Relaxed structures: Pt3La on amorphous Al2O3

The learned potential PET-MAD made the oxide and the electrode by melting and quenching. DFT then relaxed the atoms toward forces of 0.1 eV/Å.

A periodic stack of oxide and electrode (Al58La15O87Pt44), relaxed in r2SCAN:
204
Lattice="10.5 0 0 0 10.5 0 0 0 27.7571" pbc="T T T"
Al 2.506 5.777 0.092
Al 3.067 8.941 0.098
O 8.735 2.124 0.305
O 8.809 7.97 0.309
O 0.839 6.287 0.433
O 6.319 6.355 0.351
Al 8.414 9.815 0.483
Al 1.568 2.683 0.579
O 9.053 5.457 0.685
O 3.284 2.121 0.846
O 4.296 9.841 0.809
Al 4.683 0.991 0.961
Al 5.157 5.278 1.154
Al 7.42 7.385 1.215
O 1.701 9.203 1.217
O 0.143 3.55 1.38
O 0.656 1.105 1.462
O 3.55 5.795 1.615
O 6.997 9.024 1.557
Al 0.007 5.287 1.847
Al 9.361 1.996 1.978
O 8.643 0.264 2.054
O 5.892 1.04 2.267
O 5.906 4.486 2.502
O 8.045 3.083 2.769
O 7.355 6.654 2.823
Al 2.062 9.011 2.934
Al 6.984 10.194 2.852
Al 0.725 0.564 3.107
O 1.241 5.763 3.087
Al 7.74 4.841 3.165
Al 2.959 6.068 3.259
Al 6.653 2.173 3.359
O 9.441 5.3 3.424
O 2.4 0.176 3.65
O 0.325 9.362 3.567
O 10.299 1.882 3.717
O 2.896 7.75 3.662
O 3.393 4.529 4.14
Al 6.497 7.366 4.148
Al 5.218 4.512 4.153
O 6.054 9.065 4.152
O 7.353 0.801 4.298
O 5.392 2.754 4.423
Al 0.23 5.733 4.548
O 5.053 6.358 4.465
O 6.969 4.749 4.804
Al 0.137 2.575 5.297
Al 0.108 8.963 5.255
Al 2.567 0.455 5.423
O 0.745 4.279 5.45
O 0.434 7.233 5.543
O 1.809 2.039 5.638
Al 2.574 4.018 5.662
O 7.482 7.245 5.655
Al 5.269 9.525 5.73
O 4.327 0.542 5.803
Al 7.953 0.691 5.923
Al 5.092 2.18 6.039
O 9.148 9.638 6.014
O 1.624 9.519 6.067
O 9.2 2.028 6.199
Al 4.472 6.565 6.154
O 2.823 5.944 6.316
O 4.146 8.276 6.294
Al 7.216 5.583 6.353
O 3.973 3.41 6.61
Al 2.104 7.702 6.627
O 6.74 1.959 6.765
Al 7.99 8.497 6.805
O 6.75 9.814 6.756
O 8.54 4.752 7.093
O 5.657 5.78 7.155
Al 8.256 3.015 7.454
O 8.355 7.661 8.264
La 3.942 4.506 8.893
La 10.006 5.797 8.996
Pt 2.232 7.532 9.027
La 6.064 0.914 9.168
Pt 9.78 2.538 9.314
La 0.802 10.311 9.263
Pt 3.113 1.265 9.359
Pt 7.22 3.374 9.677
Pt 3.945 9.33 10.146
La 6.875 7.724 10.179
Pt 1.524 3.36 10.269
Pt 4.262 6.782 10.776
Pt 8.016 10.107 11.194
Pt 8.107 5.381 11.267
Pt 5.62 4.599 11.366
Pt 3.823 2.72 11.497
Pt 5.424 0.44 11.87
Pt 9.418 7.529 11.997
Pt 0.058 10.105 11.992
Pt 2.659 0.242 12.064
La 8.749 2.353 12.058
Pt 0.133 4.848 12.06
La 1.772 7.493 12.156
Pt 1.148 2.338 12.777
Pt 4.364 8.776 12.889
Pt 5.915 2.644 13.204
Pt 5.119 6.338 13.297
La 7.446 9.657 14.005
La 3.184 4.121 14.174
Pt 10.257 8.577 14.346
Pt 0.477 5.971 14.438
Pt 10.117 0.808 14.457
La 7.982 5.427 14.461
Pt 10.306 3.446 14.83
La 2.374 10.311 14.938
Pt 7.824 2.102 14.983
Pt 2.921 7.273 15.011
Pt 5.096 1.229 15.359
Pt 5.157 8.982 15.457
Pt 5.802 3.739 15.705
Pt 5.497 6.399 15.86
Pt 1.56 4.679 16.709
Pt 0.593 7.396 16.679
Pt 9.647 9.84 16.663
Pt 3.015 2.315 16.766
Pt 6.975 0.149 16.881
Pt 9.382 5.128 17.022
Pt 4.055 4.771 17.427
La 0.253 2.034 17.583
Pt 4.3 10.296 17.586
Pt 8.084 2.768 17.674
Pt 1.698 9.846 17.737
Pt 6.797 5.161 17.824
La 7.026 8.153 18.262
La 3.043 7.247 18.394
La 5.403 2.281 18.714
Pt 9.877 8.534 18.839
Pt 8.629 0.389 18.971
Pt 4.561 9.296 19.923
Al 6.727 5.317 20.208
O 2.497 5.907 20.425
O 10.164 7.375 20.631
O 6.224 1.742 20.749
O 7.124 7.06 20.747
O 5.234 4.312 20.802
Al 7.633 0.67 21.172
Al 1.041 6.471 21.251
O 7.704 4.456 21.447
Al 3.628 4.91 21.429
Al 8.679 7.863 21.376
O 7.691 9.331 21.777
Al 6.365 3.116 21.919
O 0.255 5.002 21.877
Al 6.161 8.264 21.884
O 4.822 9.351 22.135
Al 9.076 4.952 22.411
O 2.683 3.823 22.533
O 7.719 1.812 22.614
O 4.207 6.126 22.555
O 1.495 7.376 22.686
O 4.627 1.885 22.913
O 9.076 6.82 23.034
Al 4.467 0.124 23.25
O 6.478 7.26 23.324
Al 1.002 4.223 23.376
O 5.974 3.937 23.503
O 9.507 3.749 23.6
Al 2.892 6.628 23.704
Al 3.042 2.394 23.758
Al 5.592 5.706 23.817
O 2.799 0.421 23.853
Al 8.55 2.312 24.075
Al 0.251 7.171 24.111
O 1.394 2.765 24.304
O 1.384 5.711 24.377
Al 5.606 2.274 24.465
Al 7.909 7.248 24.549
O 5.613 0.323 24.592
O 3.142 8.21 24.572
O 0.405 9.013 24.556
Al 2.094 9.604 24.801
O 9.697 1.165 24.87
O 8.06 9.053 24.932
O 4.246 5.986 24.967
O 7.219 2.275 25.243
O 6.951 5.878 25.22
O 4.044 2.727 25.276
Al 9.568 9.927 25.372
Al 0.344 2.394 25.64
O 9.582 6.907 25.556
Al 6.544 9.788 25.673
Al 4.263 7.515 25.777
O 5.629 8.424 26.112
O 10.071 3.787 26.247
O 2.179 9.78 26.565
Al 6.446 5.204 26.72
O 1.212 1.639 26.922
O 7.348 0.137 27.008
Al 7.197 2.014 27.061
Al 3.966 3.062 27.058
O 9.913 10.002 27.124
O 7.37 3.871 27.221
O 3.254 7.286 27.224
O 4.864 4.587 27.323
Al 9.811 6.716 27.317
O 5.441 1.942 27.418
O 2.378 4.073 27.425
Al 9.092 3.822 27.635
Al 0.973 0.028 27.747

A periodic stack of oxide and electrode (Al58La15O87Pt44), relaxed in r2SCAN:
204
Lattice="10.5 0 0 0 10.5 0 0 0 27.4044" pbc="T T T"
O 10.328 1.307 0.105
O 2.618 10.201 0.307
O 7.524 2.863 0.355
O 7.197 7.929 0.478
O 2.804 2.162 0.592
Al 2.598 8.299 0.628
O 4.492 8.399 0.835
Al 0.828 10.376 0.886
Al 8.695 1.639 0.96
Al 7.323 4.606 1.224
O 5.514 4.057 1.261
O 0.628 3.57 1.376
Al 1.834 5.014 1.415
O 2.711 6.71 1.473
O 1.089 8.725 1.627
Al 3.02 1.12 2.024
O 0.311 5.869 1.976
Al 7.567 7.709 2.223
O 1.319 0.823 2.448
O 7.042 6.051 2.352
O 8.369 4.062 2.508
Al 4.867 8.802 2.526
O 9.098 1.235 2.565
Al 10.078 4.356 2.598
Al 0.399 7.478 2.657
Al 4.594 3.877 2.792
O 3.053 4.746 2.841
O 4.085 10.319 2.913
O 9.172 7.921 2.97
O 6.569 8.998 2.992
O 4.027 2.231 3.099
Al 3.08 6.484 3.174
Al 0.028 1.58 3.488
O 4.52 7.38 3.555
O 0.143 3.332 3.933
O 1.661 7.191 3.924
Al 7.509 5.022 3.97
Al 4.615 1.006 4.211
O 5.643 4.279 4.151
O 9.408 5.714 4.335
O 6.373 0.977 4.648
Al 6.771 9.737 4.662
Al 8.851 7.395 4.751
O 7.161 6.708 4.867
O 10.446 0.757 5.067
O 8.166 3.791 5.145
Al 5.442 7.126 5.136
O 8.278 9.17 5.24
Al 10.01 4.321 5.333
O 5.43 8.906 5.547
O 10.342 8.016 5.629
O 3.701 0.653 5.652
Al 7.27 2.381 5.682
Al 1.434 7.188 5.726
Al 9.882 9.733 5.747
Al 4.794 4.227 5.952
O 1.084 5.476 6.017
O 4.606 5.939 6.022
O 2.677 8.329 6.237
O 3.177 3.453 6.387
Al 3.956 9.52 6.52
O 5.911 3.019 6.58
O 0.077 3.314 6.656
Al 10.3 1.543 6.814
O 8.391 1.722 6.864
Al 3.26 1.739 7.07
Al 1.603 4.204 7.193
O 10.026 10.276 7.382
O 1.545 1.515 7.498
Pt 2.233 8.683 8.47
Pt 4.436 0.013 8.692
La 9.176 8.687 8.835
La 7.284 2.506 8.857
Pt 0.825 6.502 8.99
Pt 4.32 2.737 9.247
Pt 8.538 5.326 9.318
Pt 0.37 3.981 9.647
Pt 2.912 4.895 9.588
Pt 5.651 5.148 9.649
La 1.734 1.059 9.787
La 4.101 7.826 10.413
Pt 6.65 9.775 10.383
Pt 8.94 0.654 10.497
Pt 7.143 7.182 10.649
Pt 1.057 8.771 10.778
Pt 4.799 0.958 11.157
La 10.236 6.1 11.622
Pt 9.509 2.939 11.676
Pt 7.42 4.766 11.704
Pt 8.994 8.766 12.027
La 4.594 4.021 12.154
Pt 2.494 5.979 12.3
Pt 2.837 10.104 12.322
Pt 0.206 0.718 12.51
Pt 6.44 8.331 12.921
La 7.325 0.924 13.092
Pt 0.824 8.716 13.502
Pt 4.169 1.451 13.609
La 1.095 3.419 13.928
Pt 8.639 4.076 13.923
Pt 6.333 5.84 13.968
La 4.039 8.411 14.539
Pt 5.975 3.201 14.599
Pt 1.573 6.457 14.713
Pt 1.856 0.72 14.764
La 8.948 7.101 14.788
Pt 9.681 10.466 14.876
Pt 7.286 9.365 15.441
Pt 8.276 2.073 15.839
Pt 3.486 2.738 15.859
Pt 5.574 1.001 15.993
Pt 4.538 5.155 16.193
Pt 1.485 9.049 16.268
Pt 9.862 4.329 16.359
Pt 7.258 4.678 16.414
Pt 6.248 7.132 16.492
Pt 1.987 4.666 16.706
Pt 9.489 9.034 17.137
Pt 0.496 6.747 17.207
La 0.557 1.633 17.295
Pt 4.971 9.136 17.35
Pt 3.343 0.667 17.539
La 7.382 0.248 18.146
La 5.334 3.37 18.284
Pt 8.31 3.104 18.481
La 8.36 6.655 18.524
La 2.538 8.272 18.698
Pt 0.106 4.713 18.887
Al 3.345 0.697 20.009
O 1.975 10.026 20.26
O 4.85 1.89 20.377
O 7.292 0.267 20.516
O 8.178 8.236 20.453
Al 9.111 2.518 20.695
O 5.026 4.429 20.71
O 9.89 0.856 20.872
O 2.481 2.13 20.949
O 10.423 3.733 20.9
O 4.566 10.056 21.135
Al 8.691 9.889 21.16
Al 5.856 0.776 21.312
Al 3.984 3.138 21.373
Al 0.785 10.393 21.435
O 5.732 7.25 21.48
Al 1.396 3.333 21.666
Al 7.532 7.272 21.703
Al 5.721 5.503 21.829
O 2.678 4.516 21.909
O 7.537 5.468 21.856
O 10.207 9.057 21.873
Al 4.603 8.54 22.023
O 2.987 8.087 22.387
O 8.529 2.749 22.545
O 6.232 1.475 22.864
O 8.263 10.196 22.927
Al 8.478 4.468 23.039
O 1.474 0.128 23.098
O 4.245 3.054 23.201
O 8.094 7.698 23.27
O 1.06 2.892 23.389
Al 3.522 4.659 23.433
O 5.092 5.511 23.532
Al 9.443 8.893 23.516
O 5.539 9.014 23.513
Al 7.989 1.318 23.601
Al 2.013 8.915 23.555
O 9.916 5.076 23.871
O 0.477 8.32 24.246
Al 0.921 1.359 24.28
Al 5.383 2.191 24.316
Al 7.014 8.537 24.44
Al 0.82 4.257 24.485
O 7.605 4.661 24.608
O 9.707 0.995 24.686
O 2.38 5.151 24.665
Al 4.521 9.771 24.743
O 4.275 0.968 25.049
O 2.989 9.142 24.955
O 6.956 1.392 25.128
Al 5.968 5.324 25.163
O 8.507 9.11 25.29
O 6.746 7.075 25.492
O 5.404 3.604 25.667
Al 9.102 4.937 25.69
O 1.807 1.768 25.757
O 10.494 3.826 26.003
Al 0.473 7.935 25.956
O 5.783 9.353 25.985
O 9.727 6.688 26.106
Al 9.38 0.046 26.192
Al 2.922 5.856 26.27
O 4.659 6.266 26.297
Al 6.504 0.422 26.544
Al 3.282 1.103 26.633
Al 8.135 7.126 26.647
O 2.009 7.36 26.567
O 0.103 9.428 26.812
Al 5.561 7.757 26.953
O 7.926 5.37 27.105
Al 1.155 2.862 27.223
O 2.303 4.549 27.198
Al 5.778 2.945 27.31
O 8.025 0.269 27.371
O 5.192 1.278 27.372

A periodic stack of oxide and electrode (Al58La15O87Pt44), relaxed in r2SCAN:
204
Lattice="10.5 0 0 0 10.5 0 0 0 28.2688" pbc="T T T"
O 0.523 10.454 0.336
O 6.19 0.145 0.382
O 8.507 1.797 0.386
O 5.978 7.531 0.377
Al 6.89 8.997 0.604
Al 6.73 5.99 0.651
Al 9.667 7.322 0.692
Al 10.017 1.174 1.046
Al 3.664 6.133 1.25
Al 1.998 9.025 1.297
O 5.269 5.161 1.408
Al 2.599 1.636 1.471
O 8.292 6.491 1.589
Al 7.357 1 1.714
O 0.588 7.872 1.678
O 0.893 2.009 2.005
O 3.538 2.939 2.147
O 3.088 7.702 2.073
O 2.67 -0.001 2.22
O 7.35 9.668 2.239
O 6.393 2.352 2.258
Al 5.213 3.583 2.38
O 2.493 5.297 2.382
O 9.152 0.931 2.603
Al 1.532 6.747 2.876
Al 8.682 6.156 3.227
O 10.454 5.929 3.351
Al 0.02 1.435 3.536
Al 2.849 3.895 3.558
O 5.613 8.024 3.713
Al 7.07 8.918 3.798
O 4.589 4.347 3.948
O 8.336 4.581 3.94
Al 2.692 0.305 3.98
O 8.296 7.578 4.211
Al 4.033 7.858 4.335
O 0.935 0.102 4.394
O 2.978 1.999 4.45
Al 10.333 4.574 4.507
O 2.209 7.37 4.453
O 10.264 2.745 4.643
O 1.636 4.503 4.802
O 3.683 9.624 4.797
O 7.225 10.176 5.155
O 5.702 2.23 5.604
Al 4.851 4.969 5.581
Al 7.894 4.387 5.665
O 4.459 6.702 5.794
Al 4.018 2.217 5.917
Al 8.893 7.228 5.865
O 9.381 5.473 5.957
O 10.393 8.159 5.986
Al 0.55 9.841 6.011
Al 7.087 1.382 6.092
Al 1.576 7.421 6.115
O 6.47 5.195 6.233
O 8.302 2.731 6.303
Al 10.069 2.313 6.404
O 3.668 3.905 6.445
Al 1.967 4.448 6.614
Al 3.696 9.764 6.595
Al 6.814 9.437 6.749
O 10.324 0.65 6.827
O 7.506 7.809 6.799
O 2.05 9.059 6.753
O 3.503 0.936 7.003
O 5.159 8.905 7.019
O 0.865 3.202 7.121
O 1.83 6.104 7.183
Al 5.783 6.994 7.201
O 7.017 0.442 7.587
La 1.727 1.446 8.828
La 2.805 6.785 9.608
Pt 5.693 6.889 9.643
La 5.957 0.476 9.876
Pt 2.038 3.986 10.245
Pt 4.662 4.554 10.37
Pt 10.141 2.741 10.474
La 7.544 4.054 10.678
Pt 3.887 2.031 10.84
Pt 2.85 9.908 10.767
Pt 0.263 0.019 11.029
La 8.32 8.294 11.083
Pt 8.385 0.945 11.415
Pt 10.473 5.34 11.444
Pt 0.855 7.992 11.373
Pt 5.342 8.812 11.625
Pt 6.335 2.331 12.425
Pt 5.274 6.245 12.369
Pt 2.44 5.791 12.622
Pt 7.918 6.064 12.63
La 1.39 2.406 12.682
Pt 4.309 0.447 12.945
Pt 4.236 3.821 12.982
Pt 6.964 10.246 13.34
La 2.908 8.452 13.442
Pt 10.389 6.966 13.637
Pt 8.66 2.032 13.919
Pt 9.658 4.404 13.861
La 9.852 9.926 14.228
Pt 3.349 2.081 14.807
Pt 4.252 5.731 14.838
La 6.681 7.849 14.989
La 6.288 3.466 15.28
Pt 0.592 1.868 15.495
Pt 4.987 10.426 15.499
La 1.512 4.932 15.798
Pt 7.488 0.648 15.935
Pt 0.759 8.074 15.939
Pt 2.282 10.27 15.922
Pt 9.243 6.179 15.979
Pt 3.573 7.931 16.197
Pt 9.046 3.404 16.279
Pt 8.855 8.659 16.973
Pt 4.115 4.061 17.179
Pt 5.515 6.36 17.185
Pt 2.651 1.888 17.424
Pt 5.319 1.565 17.686
Pt 7.73 5.156 18.015
La 10.297 0.831 18.195
Pt 2.599 6.392 18.254
Pt 1.751 8.958 18.25
Pt 7.638 2.472 18.493
La 4.591 9.391 18.517
Pt 7.409 10.315 18.487
Pt 1.859 3.972 18.683
Pt 9.888 3.797 18.812
Pt 7.102 7.724 18.826
La 10.196 6.798 19.107
La 5.021 5.118 19.803
Al 8.347 9.739 20.733
O 9.58 0.656 20.789
Al 8.164 2.03 20.923
O 10.147 8.781 21.028
O 2.403 9.799 21.414
O 6.828 3.29 21.488
O 6.636 5.858 21.498
O 3.356 6.539 21.497
O 7.253 0.506 21.603
O 4.614 1.182 21.604
O 9.469 6.021 21.63
O 5.058 8.777 21.607
Al 0.517 10.315 21.612
O 1.318 1.624 21.652
O 3.918 3.862 21.715
O 9.249 3.245 21.854
Al 8.041 4.746 21.882
Al 3.263 8.272 21.858
Al 2.902 0.941 21.977
Al 6.374 7.509 21.958
Al 5.263 2.809 22.096
O 7.87 8.456 22.126
Al 9.47 7.692 22.209
Al 5.73 10.386 22.176
Al 0.404 2.96 22.41
Al 2.879 5.099 22.432
O 1.131 4.619 22.742
O 0.536 10.043 23.396
Al 10.199 5.579 23.563
O 10.487 7.357 23.627
O 2.876 8.048 23.567
O 2.92 1.155 23.736
O 8.328 5.243 23.659
O 5.919 7.199 23.73
O 5.33 2.689 23.845
O 5.379 10.341 23.89
O 0.38 2.386 24.13
O 3.678 5.324 24.077
Al 4.177 7.048 24.309
Al 1.317 0.771 24.481
Al 1.166 8.475 24.533
Al 7.079 6.085 24.649
Al 4.449 1.316 24.659
Al 4.737 4.047 24.875
O -0.001 5.08 25.327
O 5.976 5.056 25.448
Al 5.568 9.447 25.441
O 1.964 9.845 25.435
O 3.759 2.805 25.689
Al 0.172 3.207 25.72
O 1.826 7.128 25.788
O 4.467 8.018 25.808
O 8.246 6.722 25.882
O 7.155 9.255 25.993
O 10.246 8.996 26.101
O 4.77 0.371 26.177
O 1.099 1.497 26.307
Al 8.602 8.449 26.389
O 9.095 3.434 26.517
Al 9.031 5.295 26.678
Al 2.523 2.494 26.839
Al 1.299 5.722 26.758
O 1.506 3.926 26.89
Al 3.085 7.756 26.881
Al 1.026 9.988 26.943
O 6.117 2.598 27.382
Al 7.731 3.071 27.626
Al 5.18 1.205 27.658
O 10.287 6.141 27.743
O 7.689 4.87 27.929
O 2.941 6.252 27.88
O 2.394 9.026 27.862
O 3.353 1.626 28.146
O 8.56 8.499 28.209

A periodic stack of oxide and electrode (Al58La15O87Pt44), relaxed in r2SCAN:
204
Lattice="10.5 0 0 0 10.5 0 0 0 27.3569" pbc="T T T"
O 7.694 3.017 0.053
O 7.679 0.336 0.15
Al 4.571 4.998 0.399
Al 7.321 6.901 0.382
O 5.618 6.318 0.689
O 5.06 3.295 0.755
O 2.835 5.195 0.83
Al 1.847 7.292 1.025
O 3.469 8.265 1.036
Al 0.609 1.885 1.143
Al 2.732 9.969 1.141
O 4.3 0.557 1.173
O 0.353 6.009 1.181
O 6.652 8.428 1.389
Al 6.675 3.167 1.559
O 1.148 8.915 1.622
Al 8.217 0.662 1.747
O 1.266 3.277 1.886
Al 5.009 7.856 1.858
O 1.83 0.857 1.981
O 8.21 6.674 2.068
O 9.584 1.732 2.2
O 8.924 9.626 2.178
O 6.74 1.475 2.36
Al 1.759 4.907 2.365
Al 9.81 6.156 2.604
O 2.162 6.637 2.741
Al 7.884 8.3 2.663
Al 5.153 0.621 2.76
O 6.663 4.346 2.815
Al 0.005 9.228 2.925
Al 2.456 2.322 3.02
O 4.963 9.36 3.07
O 3.015 4.03 3.412
O 4.868 6.809 3.412
O 0.194 4.969 3.597
O 9.857 7.678 3.616
O 4.011 1.64 3.673
Al 10.116 1.699 3.87
Al 6.25 5.515 4.028
Al 3.12 6.97 4.141
O 10.266 10.442 4.226
O 1.252 2.104 4.346
O 7.453 8.58 4.359
Al 5.801 9.144 4.627
O 5.917 0.422 4.769
O 2.181 8.3 4.941
O 8.83 2.258 4.97
Al 3.608 4.32 5.056
O 7.595 6.165 5.096
Al 8.913 7.371 5.223
Al 0.727 5.016 5.285
O 5.146 5.04 5.325
O 2.453 5.661 5.337
Al 7.261 1.422 5.509
Al 4.449 1.537 5.455
O 10.389 6.377 5.94
O 4.754 8.462 5.866
Al 9.707 10.325 5.923
O 3.084 0.417 6.021
Al 1.775 1.805 6.048
O 3.244 2.882 6.012
O 5.927 2.429 6.07
Al 0.93 7.783 6.233
O 9.877 8.65 6.181
Al 3.168 9.163 6.237
O 8.104 0.215 6.434
O 0.546 3.65 6.413
Al 9.6 2.652 6.649
O 0.175 1.139 6.658
La 5.975 6.616 7.187
O 2.092 8.372 7.419
O 8.12 2.779 7.553
Al 6.309 3.032 7.729
La 8.033 0.521 8.937
La 2.194 3.765 9.032
Pt 7.78 7.857 9.037
Pt 4.85 1.592 9.088
Pt 5.647 9.486 9.14
Pt 5.195 4.462 9.26
Pt 1.969 1.134 9.693
La 2.199 8.064 9.848
Pt 5.392 6.96 10.034
Pt 9.95 7.56 10.395
Pt 10.333 2.52 10.52
La 7.936 4.923 10.518
Pt 0.381 5.177 10.709
Pt 10.022 10.37 10.801
Pt 3.857 10.139 10.878
Pt 3.589 5.445 11.204
Pt 8.047 1.836 11.722
La 4.892 2.468 11.751
La 6.999 9.194 11.975
Pt 2.324 1.409 12.343
Pt 4.233 7.98 12.497
Pt 1.893 3.976 12.611
Pt 1.87 9.319 12.553
Pt 6.006 6.037 12.681
Pt 1.487 6.682 12.715
Pt 9.873 8.57 12.828
Pt 9.685 3.817 12.915
Pt 6.926 3.698 13.332
La 10.179 1.047 13.743
Pt 6.895 0.888 13.922
La 8.798 6.45 14.303
La 3.546 5.758 14.585
Pt 6.044 7.912 14.623
Pt 2.362 2.409 14.756
La 3.458 9.816 14.867
Pt 0.706 4.826 14.989
Pt 8.513 9.412 14.997
Pt 0.984 7.969 15.063
Pt 8.584 3.831 15.548
La 5.134 2.387 15.642
Pt 6.339 5.322 15.57
Pt 6.194 9.988 16.287
Pt 8.119 1.29 16.358
Pt 0.091 2.324 16.379
Pt 7.581 7.574 16.987
Pt 2.314 3.735 17.084
Pt 2.24 6.383 17.08
Pt 2.231 1.091 17.197
Pt 4.784 7.791 17.211
Pt 10.18 7.609 17.42
Pt 2.152 8.947 17.412
Pt 6.776 3.503 17.553
Pt 4.521 5.096 17.646
La 10.066 4.788 17.798
La 9.934 10.351 17.842
Pt 4.361 10.338 18.029
Pt 4.335 2.491 18.407
La 6.552 6.226 19.295
O 9.058 5.577 19.858
Al 9.748 7.317 19.905
O 10.38 0.166 20.255
Al 3.364 1.591 20.453
O 0.831 7.877 20.71
O 7.192 3.77 20.825
O 8.434 8.01 20.833
Al 1.207 9.65 20.829
Al 8.808 4.312 21.044
O 2.818 10.482 21.009
O 9.943 2.888 21.088
O 7.583 0.993 21.201
Al 9.317 1.17 21.21
O 5.788 7.304 21.33
O 4.738 2.394 21.375
O 2.41 2.914 21.377
Al 6.48 2.321 21.461
O 0.567 5.373 21.632
Al 0.923 3.651 21.815
Al 1.764 6.761 21.903
O 3.201 5.506 21.976
Al 7.222 8.062 22.041
Al 3.897 3.845 22.114
O 3.184 7.946 22.134
Al 4.502 6.709 22.393
O 1.165 9.777 22.63
O 5.515 4.932 22.684
O 8.732 4.898 22.695
Al 2.971 9.592 22.787
O 9.293 0.644 22.931
O 6.797 9.34 23.202
Al 7.521 0.456 23.344
O 6.408 1.869 23.293
Al 7.159 5.289 23.328
Al 10.3 5.484 23.456
O 7.395 7.006 23.498
O 3.915 0.342 23.638
O 0.662 3.845 23.556
O 0.943 6.903 23.607
Al 0.156 0.036 23.772
O 4.025 3.388 23.878
Al 4.798 1.806 24.06
O 4.894 6.768 24.23
Al 4.902 4.904 24.55
Al 6.284 7.918 24.627
O 2.812 8.874 24.564
O 0.865 1.39 24.733
Al 0.235 3.056 25.025
O 6.7 4.673 24.978
Al 1.348 7.995 24.968
O 9.556 5.505 25.078
O 7.826 0.391 25.151
O 0.242 9.451 25.193
O 9.018 2.899 25.333
Al 3.885 10.082 25.36
O 5.442 9.267 25.61
O 4.743 1.295 25.785
Al 8.167 4.378 25.977
Al 0.964 0.295 26.137
O 3.984 4.767 26.077
O 7.392 7.957 26.195
O 0.768 4.212 26.337
Al 7.032 9.723 26.307
Al 8.407 1.602 26.405
O 1.184 7.125 26.533
Al 10.336 5.826 26.702
O 2.527 10.28 26.72
Al 2.433 4.135 26.778
O 10.281 1.194 27.105
O 2.564 2.445 27.088
O 8.508 5.625 27.206
Al 4.191 1.875 27.337
